Relaxed point defects in Hf6Pd16Al7 (Fm-3m)

Each is one defect in a periodic cell, named by the atoms that it adds and removes. Nearby atoms may have rearranged, and its site needn't be the most stable one. Unless it was free, the lattice is the bulk crystal's, which may come from another functional.

One interstitial C atom (Al14CHf12Pd32), relaxed in r2SCAN with the lattice free:
59
Lattice="-6.1344 0 6.1344 6.1344 0 6.1344 0 12.2547 0" pbc="T T T"
Pd 1.413 4.626 1.431
Pd 1.413 7.506 1.431
Pd 1.949 1.913 1.968
Pd 1.949 10.219 1.968
Hf -0.025 12.193 2.475
Al -0.025 3.02 3.063
Al 3.042 6.066 3.06
Al -0.025 9.112 3.063
Al 3.042 12.193 3.06
Hf -0.025 6.066 3.788
Pd -2.031 4.065 4.122
Pd 1.98 4.065 4.122
Pd -2.031 8.067 4.122
Pd 1.98 8.067 4.122
Pd 4.135 1.913 4.153
Pd 4.135 10.219 4.153
Pd -1.468 1.376 4.685
Pd 1.418 1.376 4.685
Pd 4.671 4.626 4.69
Pd 4.671 7.506 4.69
Pd -1.468 10.757 4.685
Pd 1.418 10.757 4.685
Hf 6.109 2.414 6.128
Al -3.089 3.02 6.128
Al 3.039 3.02 6.128
Hf -0.025 3.721 6.128
Hf -2.365 6.066 6.128
C -0.025 6.066 6.128
Hf 2.314 6.066 6.128
Al 6.109 6.066 6.128
Hf -0.025 8.411 6.128
Al -3.089 9.112 6.128
Al 3.039 9.112 6.128
Hf 6.109 9.718 6.128
Hf -3.677 12.193 6.128
Al -0.025 12.193 6.128
Hf 3.627 12.193 6.128
Pd -1.468 1.376 7.57
Pd 1.418 1.376 7.57
Pd 4.671 4.626 7.566
Pd 4.671 7.506 7.566
Pd -1.468 10.757 7.57
Pd 1.418 10.757 7.57
Pd 4.135 1.913 8.102
Pd -2.031 4.065 8.133
Pd 1.98 4.065 8.133
Pd -2.031 8.067 8.133
Pd 1.98 8.067 8.133
Pd 4.135 10.219 8.102
Hf -0.025 6.066 8.467
Al -0.025 3.02 9.192
Al 3.042 6.066 9.195
Al -0.025 9.112 9.192
Al 3.042 12.193 9.195
Hf -0.025 12.193 9.78
Pd 1.949 1.913 10.287
Pd 1.949 10.219 10.287
Pd 1.413 4.626 10.824
Pd 1.413 7.506 10.824
